Relaxed surfaces of SiO2 (C2/m)

Miller indices refer to the conventional cell with roughly a = 18.6 Å, b = 13.5 Å, c = 7.6 Å, beta = 101.7°. A slab's termination, or an adsorbate's site, needn't be the most stable one. Unless it was free, the lattice is the bulk crystal's, which may come from another functional.

A (110) slab (32 O and 16 Si atoms), relaxed in r2SCAN:
48
Lattice="7.6309 0 0 1.8312 11.4045 0 0 0 24.642" pbc="T T F"
O 5.866 0.082 7.018
O 5.383 10.4 8.147
Si 6.984 10.847 8.195
O 7.742 9.305 8.611
O 2.825 9.87 8.612
Si 1.593 8.932 8.827
Si 4.294 10.279 9.291
O 1.919 7.519 9.451
O 5.201 0.13 9.704
O 2.186 0.222 10.125
O 4.659 9.074 10.312
O 7.428 1.17 10.686
O 2.289 5.299 10.813
Si 5.961 0.577 11.014
O 1.914 2.699 10.979
Si 1.965 6.862 10.96
Si 1.351 1.192 11.099
O 8.157 7.115 11.617
O 5.097 1.703 11.786
Si 2.327 4.013 11.801
O 3.078 7.637 11.82
Si 4.454 8.496 11.803
O 7.968 10.688 11.996
O 5.665 7.524 12.206
O 3.797 3.881 12.436
O 1.494 0.717 12.646
Si 5.009 2.908 12.839
O 6.384 3.768 12.822
Si 7.135 7.392 12.841
O 4.365 9.701 12.856
O 1.305 4.29 13.025
Si 8.111 10.213 13.543
Si 3.501 10.828 13.628
Si 7.497 4.543 13.682
O 7.548 8.705 13.663
O 7.173 6.105 13.829
O 2.034 10.234 13.956
O 4.803 2.331 14.33
O 7.276 11.182 14.517
O 4.261 11.274 14.938
O 7.544 3.886 15.191
Si 5.168 1.126 15.351
Si 7.87 2.472 15.815
O 6.637 1.534 16.03
O 1.72 2.099 16.031
Si 2.478 0.558 16.447
O 4.079 1.004 16.495
O 3.597 11.322 17.624

A (111) slab (64 O and 32 Si atoms), relaxed in r2SCAN with the first 34 atoms held:
96
Lattice="11.5506 0 0 -4.8139 14.015 0 0 0 25.3445" pbc="T T F"
Si 10.752 0.523 10.675
O 5.004 9.338 10.686
O 8.407 3.759 10.813
O 2.426 8.89 10.801
Si 6.589 9.318 10.932
O 0.045 10.003 11.036
Si 3.58 9.985 11.071
O -2.027 11.624 11.141
O -1.337 5.662 11.163
Si 0.883 8.627 11.189
O 7.061 10.738 11.562
Si 9.064 4.778 11.878
O 6.967 8.135 11.95
Si -3.176 11.402 12.248
O 10.981 0.613 12.264
O 7.905 5.735 12.458
O 3.568 10.43 12.625
O 0.774 8.127 12.72
O -3.562 12.822 12.887
O 9.726 3.929 13.08
Si 7.518 7.155 13.096
O -2.625 10.422 13.394
Si -4.722 13.779 13.466
O 8.832 7.819 13.783
O 6.369 6.933 14.203
Si 3.459 9.93 14.156
O 5.679 12.895 14.182
Si 0.762 8.572 14.274
O 4.298 8.554 14.309
Si -2.247 9.239 14.413
O 0.749 0.783 14.531
O 1.916 9.667 14.544
Si 9.955 4.019 14.669
O -0.662 9.219 14.658
O -0.156 3.845 6.538
O -3.907 13.012 7.407
O 7.851 10.12 7.581
Si -0.935 4.293 7.749
O 5.624 0.082 7.817
Si 7.128 11.545 8.062
O 5.476 11.599 8.275
O 9.32 3.561 8.354
O -0.608 5.581 8.64
O 3.27 13.355 8.63
Si -2.949 9.066 8.727
Si 6.847 0.373 8.918
Si -3.332 13.507 8.91
O -2.265 7.529 9.003
Si -0.186 13.565 9.037
O -1.766 13.991 8.956
O 7.476 1.858 9.104
O -1.696 9.939 9.144
O -0.186 11.967 9.252
Si 4.353 12.311 9.277
O -3.715 12.004 9.476
Si 8.74 2.727 9.618
O 7.266 8.905 9.573
O 0.597 0.54 9.79
Si -1.088 6.622 9.79
O 5.745 0.111 10.148
O 3.427 11.232 10.054
O 9.904 1.777 10.178
O 0.172 7.544 10.214
Si -0.958 10.909 10.176
O 5.17 13.152 10.39
O -0.828 5.406 14.954
O 4.17 11.013 15.131
O -0.747 2.765 15.166
O 3.411 4.43 15.197
Si 5.3 7.648 15.168
O 0.915 7.325 15.291
O 8.56 4.003 15.554
Si 5.43 11.935 15.555
Si 0.416 1.815 15.727
O -2.924 9.653 15.771
O 8.057 6.552 15.868
Si -0.011 6.246 16.067
O 4.528 6.59 16.093
O 1.68 2.684 16.242
O 6.038 8.618 16.2
Si 4.529 4.992 16.307
O 6.607 11.028 16.342
Si 2.309 4.169 16.428
O 6.108 4.566 16.389
Si 7.675 5.05 16.435
Si 7.291 9.491 16.617
O 1.072 5.202 16.715
O 4.948 12.975 16.704
O -0.166 0.98 16.989
O -1.133 6.958 17.07
Si 8.765 7.012 17.283
O 3.532 4.461 17.528
Si 10.071 0.265 17.577
O 8.042 8.437 17.763
O 8.249 5.545 17.938
O 9.265 0.74 18.759

A (001) slab (64 O and 32 Si atoms), relaxed in r2SCAN:
96
Lattice="11.5506 0 0 -3.6042 10.9739 0 0 0 28.6867" pbc="T T F"
O 8.506 5.708 7.747
O -3.313 10.781 7.716
O 5.186 1.124 7.754
O 6.91 3.37 8.264
Si 6.272 1.945 8.721
Si 8.065 4.424 8.717
O 7.683 8.199 8.749
O 2.566 1.139 8.758
Si 0.988 0.768 8.892
Si 7.541 9.813 8.888
Si 8.334 6.734 9.046
O 7.492 0.939 9.078
Si 4.16 0.973 9.056
O 0.155 2.148 9.109
O 9.401 3.576 9.074
O 5.97 10.172 9.104
O -1.824 6.96 9.844
O 5.076 2.11 9.872
O 7.539 5.512 9.867
O 0.771 10.556 9.856
Si 8.655 0.245 9.963
Si 10.42 2.689 9.963
O -3.047 10.583 10.024
O 9.62 1.407 10.537
O -0.633 3.564 11.218
O -0.479 8.719 11.157
O 4.38 10.463 11.214
Si -1.566 7.569 11.318
Si 0.273 10.112 11.327
O 2.87 0.289 11.842
O 8.57 8.165 11.821
O -0.976 6.512 12.387
O 1.462 9.875 12.393
O 1.17 2.146 12.461
O 6.276 9.186 12.474
Si 0.098 3.337 12.642
Si 4.811 9.839 12.642
Si 1.728 0.703 12.901
Si 7.826 9.107 12.896
O -3.068 10.584 12.98
O 0.82 4.728 13.053
O 1.466 7.304 13.147
O 3.713 8.72 13.051
Si 0.285 6.224 13.371
Si 2.126 8.762 13.374
O 8.471 0.019 13.775
O 10.576 2.918 13.778
O 7.949 8.399 14.336
O 2.417 0.823 14.351
O -0.21 6.304 14.908
O 1.895 9.202 14.912
Si 8.24 0.46 15.313
Si 10.081 2.998 15.315
O 8.9 1.918 15.539
O 6.653 0.502 15.635
O 9.545 4.493 15.634
O -1.721 9.611 15.707
Si 2.54 0.114 15.79
Si 8.638 8.519 15.785
Si -1.283 5.885 16.044
Si 1.95 10.357 16.045
O 4.09 0.036 16.213
O 9.196 7.076 16.226
O -0.208 2.71 16.3
O 5.3 10.32 16.293
O 7.496 8.932 16.845
O 1.796 1.057 16.866
Si 0.382 1.653 17.369
Si 6.489 10.084 17.36
O 10.845 0.503 17.529
O -0.551 5.658 17.468
O 2.382 9.732 17.472
O 0.746 7.815 18.15
Si -0.054 6.532 18.723
Si 1.711 8.977 18.724
O -1.742 9.612 18.662
O 0.64 2.262 18.843
O 2.827 3.709 18.82
O 5.29 7.112 18.814
O 5.991 9.64 18.831
Si 2.032 2.488 19.64
O 0.965 5.646 19.613
O -1.34 7.074 19.578
Si 6.206 8.248 19.631
O 2.873 8.283 19.609
O 0.792 10.023 19.583
Si -2.172 8.453 19.795
Si -0.78 10.382 19.799
O 2.683 1.023 19.937
O 7.8 8.082 19.929
Si 2.301 4.798 19.97
Si 4.094 7.277 19.966
O 3.456 5.851 20.423
O 1.86 3.514 20.94
O 5.18 8.097 20.932
O -1.476 9.415 20.971

A (010) slab (64 O and 32 Si atoms), relaxed in r2SCAN:
96
Lattice="7.6309 0 0 -3.9686 18.3488 0 0 0 26.0343" pbc="T T F"
O -0.703 5.715 6.993
O 4.365 12.634 6.993
O 4.017 3.314 7.312
O -0.355 15.034 7.312
O 2.068 1.547 7.443
O 1.594 16.802 7.443
Si 2.476 3.064 7.522
Si 1.186 15.284 7.522
O 1.444 4.179 7.721
O 2.218 14.169 7.721
O 0 0 7.836
O 5.213 1.028 7.828
O -1.551 17.321 7.828
O 6.676 3.197 8.016
Si -0.192 4.71 8.003
Si 3.854 13.639 8.003
O -3.014 15.151 8.016
Si 5.222 2.612 8.211
Si -1.56 15.737 8.211
Si 1.527 0.239 8.259
Si 2.135 18.11 8.259
O -0.094 5.048 9.611
O 3.756 13.301 9.611
O 4.635 2.766 9.714
O -0.973 15.583 9.714
O 1.67 0.581 9.819
O 1.992 17.768 9.819
Si 0.026 4.512 11.1
Si 3.637 13.837 11.1
Si 5.081 2.701 11.281
O 1.438 3.726 11.282
O 2.224 14.623 11.282
Si -1.419 15.648 11.281
Si 1.55 0.202 11.403
Si 2.112 18.147 11.403
O 6.468 3.471 11.485
O -2.806 14.878 11.485
O 5.262 1.148 11.688
O -1.6 17.201 11.688
O 0 0 11.765
O 3.897 3.343 12.158
O -0.05 5.734 12.153
O 3.712 12.615 12.153
O -0.234 15.006 12.158
O 2.16 1.393 12.273
O 1.502 16.956 12.273
Si 2.335 2.992 12.411
Si 1.327 15.357 12.411
Si -0.504 6.183 13.624
Si 4.166 12.166 13.624
O -0.329 7.782 13.762
O 3.991 10.567 13.762
O 1.881 3.441 13.881
O 5.565 5.831 13.877
O -1.903 12.518 13.877
O 1.781 14.908 13.881
O 4.2 8.026 14.346
O 1.831 9.174 14.27
O -0.537 10.323 14.346
O 2.994 5.703 14.549
O 0.668 12.646 14.549
Si 0.281 8.973 14.631
Si 3.381 9.376 14.631
O 0.393 5.448 14.753
Si 4.381 6.473 14.754
Si -0.718 11.876 14.754
O 3.269 12.9 14.753
Si 1.805 4.663 14.934
Si 1.857 13.686 14.934
O 0.161 8.594 16.215
O 3.501 9.755 16.215
O 4.827 6.408 16.321
O -1.164 11.94 16.321
O 1.925 4.127 16.423
O 1.737 14.222 16.423
Si 4.24 6.563 17.824
Si 0.304 8.936 17.776
Si 3.358 9.413 17.776
Si -0.578 11.786 17.824
Si 2.023 4.465 18.032
O 2.786 5.977 18.019
O 0.877 12.372 18.019
Si 1.639 13.884 18.032
O 4.249 8.147 18.207
O 1.831 9.174 18.198
O -0.586 10.202 18.207
O 0.387 4.995 18.313
O 3.276 13.354 18.313
Si -0.645 6.11 18.512
Si 4.307 12.239 18.512
O -0.237 7.627 18.591
O 3.899 10.721 18.591
O 5.445 5.86 18.723
O -1.783 12.489 18.723
O 2.534 3.459 19.041
O 1.128 14.89 19.041

A (001) slab (96 O and 48 Si atoms), relaxed in r2SCAN with the first 58 atoms held:
144
Lattice="11.5506 0 0 -3.6042 10.9739 0 0 0 36.17" pbc="T T F"
Si 0.282 6.254 13.437
Si 2.093 8.755 13.437
O 8.382 0.072 13.688
O 10.493 2.988 13.688
O 2.189 0.476 14.343
O 8.177 8.745 14.343
O -0.127 6.234 14.998
O 1.984 9.149 14.998
Si 8.273 0.467 15.25
Si 10.084 2.968 15.25
O 8.858 1.95 15.468
O 6.73 0.452 15.718
O 9.617 4.439 15.718
Si 2.567 0.02 15.836
Si 8.728 8.529 15.836
O 4.152 0.134 16.054
O -0.177 2.509 16.114
Si -1.277 5.869 16.075
O 9.114 6.988 16.054
O -1.508 9.456 16.062
Si 1.972 10.356 16.075
O 5.507 10.359 16.114
O 1.825 0.986 16.89
O 7.579 8.932 16.89
Si 0.411 1.628 17.33
Si 6.528 10.075 17.33
O -0.615 5.793 17.545
O 2.251 9.751 17.545
O 10.915 0.46 17.704
O 0.66 7.886 18.466
O 0.64 2.553 18.625
O 5.721 9.569 18.625
Si -0.386 6.717 18.84
Si 1.444 9.244 18.84
O -1.8 7.36 19.28
O 0.392 10.387 19.28
O 2.461 1.358 20.116
Si 1.302 2.477 20.095
O 0.202 5.837 20.056
O 7.424 8.212 20.116
O 2.464 8.96 20.056
Si 5.999 8.964 20.095
O -2.071 9.863 20.108
Si -2.542 8.326 20.334
Si -0.757 10.791 20.334
O 1.959 3.907 20.452
O 4.845 7.894 20.452
O 2.718 6.396 20.702
Si 1.492 5.378 20.92
Si 3.303 7.879 20.92
O 0.152 2.112 21.172
O 5.988 10.17 21.172
O -2.164 7.869 21.827
O -0.205 10.574 21.827
O 1.083 5.358 22.482
O 3.194 8.273 22.482
Si -0.257 2.092 22.733
Si 5.879 10.565 22.733
O -3.243 10.713 7.628
O 5.282 1.001 7.737
O 8.643 5.643 7.737
O 7.006 3.291 8.18
O 2.659 1.062 8.684
Si 6.365 1.872 8.664
Si 8.154 4.343 8.664
O 7.767 8.116 8.684
Si 1.08 0.686 8.807
Si 7.632 9.734 8.807
Si 4.246 0.911 9.037
O 7.594 0.881 9.031
O 9.48 3.484 9.031
Si 8.406 6.655 9.037
O 0.245 2.061 9.055
O 6.065 10.098 9.055
O 5.165 2.078 9.806
O 7.584 5.418 9.806
Si 8.75 0.172 9.913
Si 10.513 2.607 9.914
O -1.813 6.902 9.93
O -2.926 10.483 9.923
O 0.824 10.543 9.93
O 9.721 1.325 10.499
O -0.53 3.504 11.148
O 4.452 10.384 11.148
O -0.526 8.745 11.187
Si -1.6 7.584 11.38
Si 0.242 10.128 11.38
O 2.837 0.334 11.831
O 8.515 8.174 11.831
O -1.022 6.594 12.522
O 1.363 9.887 12.522
O 1.24 2.225 12.605
Si 0.106 3.37 12.626
O 6.219 9.101 12.605
Si 4.778 9.822 12.626
O -3.258 10.723 12.666
Si 1.643 0.693 12.856
Si 7.8 9.197 12.856
O 0.793 4.777 13.021
O 3.656 8.73 13.021
O 1.464 7.304 13.19
O 10.111 1.042 22.98
O -0.768 3.569 23.149
O 4.316 10.59 23.149
Si -1.618 7.652 23.314
Si 0.171 10.123 23.314
Si -0.081 4.976 23.544
O -0.321 8.596 23.504
Si 3.194 9.498 23.544
O 1.047 1.752 23.648
O -1.215 6.121 23.565
O 6.609 9.433 23.648
O 1.752 10.218 23.565
O 3.061 0.172 24.339
O 8.738 8.012 24.339
Si 1.625 0.762 24.79
Si 7.729 9.192 24.79
O 0.555 4.842 25.022
O 3.52 8.935 25.022
O -3.053 10.575 24.983
O 1.855 7.021 25.671
O 1.839 1.444 26.24
O -0.653 8.837 26.247
O 7.148 8.776 26.24
Si 1.062 5.739 26.256
Si 2.826 8.174 26.256
O 3.992 2.928 26.364
O 6.411 6.268 26.364
Si 3.169 1.69 27.133
O 2.096 4.862 27.139
O -0.22 6.285 27.115
Si 7.329 7.435 27.133
O 3.981 7.465 27.139
O 1.906 9.221 27.115
Si -1.055 7.66 27.363
Si 0.34 9.586 27.363
O 3.809 0.23 27.486
Si 3.422 4.003 27.506
Si 5.211 6.474 27.506
O 8.916 7.284 27.486
O 4.569 5.055 27.99
O 2.932 2.703 28.433
O 6.294 7.345 28.433
O -0.336 8.607 28.542

A (001) slab (64 O and 32 Si atoms), relaxed in r2SCAN+rVV10:
96
Lattice="11.4769 0 0 -3.3724 10.9702 0 0 0 28.5121" pbc="T T F"
O 5.103 1.208 7.7
O 8.452 5.74 7.699
O -3.149 10.808 7.673
O 6.786 3.467 8.231
O 2.495 1.162 8.712
Si 6.169 2.033 8.679
Si 7.976 4.479 8.679
O 7.729 8.246 8.711
Si 0.921 0.796 8.848
Si 7.616 9.859 8.847
Si 4.087 1.014 9.001
O 7.399 1.045 9.036
O 9.282 3.593 9.037
Si 8.339 6.768 9
O 0.098 2.179 9.058
O 6.053 10.239 9.057
O 4.974 2.158 9.836
O 7.506 5.585 9.835
O -1.723 6.942 9.766
O 0.965 10.581 9.767
Si 8.529 0.317 9.93
Si 10.309 2.726 9.93
O -2.892 10.617 9.986
O 9.513 1.452 10.535
O -0.279 8.687 10.975
O -0.638 3.623 11.156
Si -1.404 7.584 11.212
Si 0.445 10.086 11.213
O 4.455 10.516 11.154
O 2.79 0.238 11.745
O 8.698 8.236 11.743
O 1.162 2.15 12.346
O -0.833 6.54 12.299
O 6.391 9.229 12.346
O 1.611 9.846 12.3
Si 0.118 3.36 12.56
Si 4.928 9.871 12.559
Si 1.689 0.707 12.821
Si 7.926 9.149 12.82
O 0.896 4.716 12.985
O 3.861 8.728 12.984
O -2.906 10.627 12.951
O 1.619 7.283 13.081
Si 0.411 6.23 13.294
Si 2.271 8.747 13.295
O 8.385 0.053 13.69
O 10.519 2.938 13.691
O 2.408 0.843 14.257
O 8.007 8.42 14.255
O -0.104 6.325 14.821
O 2.03 9.21 14.822
Si 8.143 0.516 15.218
Si 10.004 3.033 15.218
O 8.795 1.981 15.431
O 6.553 0.536 15.528
O 9.519 4.548 15.527
O -1.529 9.607 15.561
Si 2.489 0.115 15.692
Si 8.725 8.556 15.691
Si -1.181 5.904 15.952
Si 2.114 10.363 15.953
O 4.023 0.034 16.167
O -0.23 2.724 16.213
O 9.252 7.113 16.166
O 5.432 10.388 16.212
O 1.716 1.027 16.769
O 7.625 9.026 16.767
Si 0.341 1.68 17.3
Si 6.597 10.148 17.299
O -0.425 5.64 17.357
O 2.588 9.718 17.358
O 10.693 0.577 17.537
O 0.902 7.811 17.977
O -1.543 9.617 18.526
Si 0.106 6.538 18.582
Si 1.885 8.946 18.582
O 0.661 2.322 18.746
O 2.909 3.679 18.677
O 5.44 7.106 18.676
O 6.077 9.653 18.745
Si 2.076 2.495 19.512
O 1.133 5.671 19.476
O -1.16 7.085 19.454
O 3.015 8.219 19.476
Si 6.327 8.249 19.511
O 0.99 9.995 19.456
Si -1.983 8.467 19.664
Si -0.574 10.375 19.665
O 2.685 1.017 19.801
Si 2.439 4.785 19.833
Si 4.246 7.23 19.833
O 7.919 8.101 19.8
O 3.628 5.796 20.281
O 1.962 3.524 20.813
O 5.312 8.056 20.812
O -1.286 9.426 20.839

A (001) slab (64 O and 32 Si atoms), relaxed in r2SCAN+rVV10:
96
Lattice="11.4769 0 0 -3.3724 10.9702 0 0 0 29.3704" pbc="T T F"
O -1.055 5.991 7.476
O 2.068 10.218 7.476
O -0.223 8.644 7.746
Si -1.146 7.361 8.172
Si 0.731 9.903 8.172
O 2.983 0.201 8.359
O 8.788 8.06 8.359
O 1.196 2.186 8.874
O 6.367 9.185 8.874
O -2.937 10.649 9.108
Si 1.75 0.626 9.238
Si 8.02 9.114 9.238
Si 0.368 3.373 9.469
Si 4.988 9.627 9.469
O 0.925 4.821 9.585
O 3.768 8.67 9.585
O -0.708 7.105 9.81
O 1.105 9.559 9.81
O 8.295 0.005 10.285
O 10.537 3.04 10.285
Si 0.529 6.27 10.337
O 1.937 7.048 10.288
Si 2.267 8.622 10.337
O 2.131 0.762 10.814
O 8.002 8.709 10.814
Si 8.234 0.482 11.865
O 8.805 1.974 11.934
Si 10.063 2.958 11.865
O 0.202 5.863 11.88
O 2.56 9.055 11.88
Si 2.57 0.004 12.167
Si 8.856 8.512 12.167
O -1.286 9.429 12.156
O 4.154 0.061 12.429
O 6.738 0.496 12.431
O 9.61 4.384 12.431
O 9.267 6.982 12.429
O -0.13 2.369 12.637
O 5.801 10.399 12.637
Si -1.158 5.811 12.75
Si 2.209 10.37 12.75
O 1.839 0.785 13.386
O 7.894 8.982 13.386
Si 0.5 1.527 13.873
Si 6.792 10.044 13.873
O -0.749 5.86 14.311
O 2.284 9.964 14.311
O 10.885 0.437 14.374
O 0.684 7.973 14.996
O 0.841 2.551 15.06
O 5.914 9.417 15.06
Si -0.407 6.884 15.498
Si 1.405 9.337 15.498
O -1.746 7.625 15.984
O 0.303 10.399 15.984
Si 1.251 2.599 16.62
Si 5.988 9.011 16.62
O 0.223 6.041 16.733
O 2.396 8.982 16.733
O 2.303 1.428 16.941
O 1.959 4.026 16.94
O 4.832 7.914 16.94
O 7.416 8.349 16.941
Si -2.478 8.406 17.203
O -1.994 9.952 17.215
Si -0.659 10.868 17.203
O 2.765 6.436 17.437
O -0.109 2.548 17.49
Si 1.507 5.453 17.505
Si 3.335 7.928 17.505
O 5.637 10.326 17.49
O -2.039 7.648 18.556
O 0.195 10.671 18.556
Si -0.437 2.141 19.034
Si 5.93 10.759 19.034
O 9.633 1.362 19.082
O 1.033 5.37 19.085
O 3.275 8.405 19.085
O 0.801 1.305 19.56
O 7.092 9.821 19.56
O -0.832 3.59 19.785
O 4.429 10.711 19.785
Si -0.275 5.037 19.902
Si 3.209 9.753 19.902
Si -1.657 7.784 20.132
Si 0.177 10.267 20.132
O -0.342 8.732 20.263
O -1.103 6.225 20.496
O 1.831 10.196 20.496
O 2.781 0.35 21.011
O 8.587 8.209 21.011
Si 1.239 1.049 21.198
Si 7.466 9.478 21.198
O -3.056 10.737 21.625
O 1.148 2.419 21.895
O 6.129 9.162 21.895

A (110) slab (32 O and 16 Si atoms), relaxed in r2SCAN+rVV10:
48
Lattice="7.5342 0 0 1.7595 11.3412 0 0 0 24.7111" pbc="T T F"
O 5.785 0.061 7.016
O 5.19 10.426 8.173
Si 6.804 10.814 8.202
O 7.499 9.254 8.647
O 2.656 9.894 8.731
Si 1.451 8.912 8.882
Si 4.154 10.264 9.36
O 1.799 7.485 9.464
O 5.132 0.185 9.699
O 2.17 0.235 10.264
O 4.561 9.019 10.318
O 7.324 1.231 10.757
O 2.319 5.318 10.858
Si 5.876 0.57 11.035
Si 1.857 6.847 10.979
O 1.921 2.727 11.077
Si 1.333 1.232 11.207
O 7.922 6.979 11.602
Si 4.313 8.484 11.819
O 4.975 1.625 11.867
Si 2.363 4.05 11.867
O 2.873 7.733 11.857
O 7.853 10.568 11.946
O 5.448 7.428 12.238
O 3.846 3.913 12.473
O 1.441 0.774 12.765
Si 6.93 7.291 12.844
O 4.319 9.717 12.844
Si 4.981 2.858 12.892
O 6.42 3.608 12.854
O 1.372 4.362 13.109
Si 7.961 10.109 13.505
O 7.373 8.614 13.634
Si 7.437 4.494 13.732
Si 3.418 10.771 13.676
O 6.975 6.023 13.853
O 1.97 10.11 13.954
O 4.732 2.322 14.393
O 7.124 11.106 14.447
O 4.161 11.156 15.013
O 7.494 3.857 15.247
Si 5.139 1.077 15.351
Si 7.843 2.429 15.829
O 6.638 1.447 15.981
O 1.795 2.087 16.064
Si 2.489 0.527 16.509
O 4.103 0.915 16.538
O 3.509 11.28 17.695

A (001) slab (96 O and 48 Si atoms), relaxed in r2SCAN+rVV10 with the first 58 atoms held:
144
Lattice="11.4769 0 0 -3.3724 10.9702 0 0 0 35.9081" pbc="T T F"
Si 0.382 6.278 13.421
Si 2.216 8.761 13.421
O 8.17 0.117 13.526
O 10.394 3.127 13.526
O 2.184 0.54 14.256
O 8.23 8.723 14.256
O 0.021 6.137 14.986
O 2.245 9.147 14.986
Si 8.199 0.503 15.091
Si 10.033 2.985 15.091
O 8.788 1.986 15.275
O 6.706 0.482 15.698
O 9.615 4.419 15.698
Si -2.614 8.534 15.719
Si -0.82 10.961 15.719
O -1.24 9.395 15.835
O -0.133 2.422 15.861
O 5.75 10.385 15.861
O 4.127 0.14 15.969
Si -1.169 5.833 16.039
O 9.183 6.984 15.969
Si 2.185 10.373 16.039
O 1.753 0.855 16.819
O 7.802 9.043 16.819
Si 0.377 1.621 17.167
Si 6.665 10.134 17.167
O -0.543 5.77 17.525
O 2.43 9.794 17.525
O 10.729 0.552 17.618
O 0.84 7.858 18.29
O 0.636 2.64 18.383
O 5.768 9.587 18.383
Si -0.284 6.789 18.741
Si 1.532 9.247 18.741
O -1.661 7.555 19.089
O 0.395 10.338 19.089
O 2.386 1.427 19.939
Si 1.261 2.577 19.87
O 7.442 8.27 19.939
Si 6.012 9.007 19.87
O 0.225 5.988 20.048
O 2.447 8.995 20.048
O -2.039 9.985 20.073
O 1.955 3.992 20.21
O 4.863 7.929 20.21
Si -2.459 8.42 20.189
Si -0.666 10.847 20.189
O 2.782 6.424 20.633
Si 1.537 5.425 20.817
Si 3.371 7.907 20.817
O 0.072 2.273 20.922
O 5.953 10.234 20.922
O -2.092 7.87 21.652
O -0.033 10.657 21.652
O 1.176 5.284 22.382
O 3.4 8.294 22.382
Si -0.289 2.132 22.487
Si 5.982 10.62 22.487
O -2.995 10.692 7.583
O 5.231 1.033 7.695
O 8.654 5.667 7.695
O 6.915 3.37 8.093
Si 6.306 1.942 8.591
Si 8.101 4.372 8.591
O 2.642 1.058 8.667
O 7.869 8.134 8.667
Si 1.066 0.686 8.763
Si 7.762 9.75 8.763
O 7.56 0.979 8.933
O 9.39 3.456 8.933
Si 4.227 0.932 9.018
O 0.23 2.064 8.965
Si 8.456 6.657 9.018
O 6.199 10.144 8.965
Si 8.668 0.224 9.83
O 5.13 2.128 9.758
Si 10.437 2.619 9.83
O 7.578 5.442 9.758
O -1.694 6.844 9.931
O -2.749 10.51 9.893
O 1.065 10.578 9.931
O 9.655 1.346 10.462
O -0.507 3.57 11.01
O -0.321 8.716 11.038
O 4.543 10.406 11.01
Si -1.45 7.622 11.329
Si 0.393 10.117 11.329
O 2.709 0.299 11.727
O 8.614 8.293 11.727
O 1.213 2.263 12.506
Si 0.12 3.445 12.491
O 6.298 9.146 12.506
Si 4.846 9.843 12.491
O -0.934 6.71 12.564
O 1.416 9.891 12.564
O -3.134 10.794 12.68
Si 1.574 0.728 12.789
Si 7.871 9.252 12.789
O 0.854 4.829 12.877
O 3.74 8.735 12.877
O 1.582 7.31 13.217
O 9.988 1.1 22.691
O -0.762 3.582 23.031
O 4.457 10.646 23.031
Si -1.481 7.682 23.119
Si 0.326 10.128 23.119
O -0.146 8.586 23.228
O 1.026 1.7 23.344
O 6.781 9.49 23.344
Si -0.027 4.965 23.417
O -1.12 6.148 23.402
Si 3.351 9.538 23.417
O 1.899 10.235 23.402
O 2.955 0.117 24.181
O 8.861 8.111 24.181
Si 1.543 0.789 24.58
Si 7.804 9.264 24.58
O 0.6 4.84 24.898
O 3.654 8.975 24.898
O -2.958 10.664 24.87
O 1.914 7.064 25.446
O 1.786 1.566 25.977
O 7.133 8.803 25.977
O -0.531 8.871 26.015
O 3.991 2.968 26.15
Si 1.132 5.791 26.078
O 6.44 6.283 26.15
Si 2.901 8.186 26.078
Si 3.114 1.754 26.89
O -0.137 6.347 26.943
Si 7.343 7.479 26.89
O 1.998 9.236 26.943
O 2.18 4.954 26.975
O 4.01 7.431 26.975
Si -0.973 7.724 27.146
Si 0.435 9.631 27.146
O 3.7 0.276 27.241
O 8.928 7.352 27.241
Si 3.468 4.038 27.318
Si 5.263 6.468 27.318
O 4.654 5.04 27.815
O 2.915 2.744 28.213
O 6.339 7.377 28.213
O -0.285 8.689 28.325
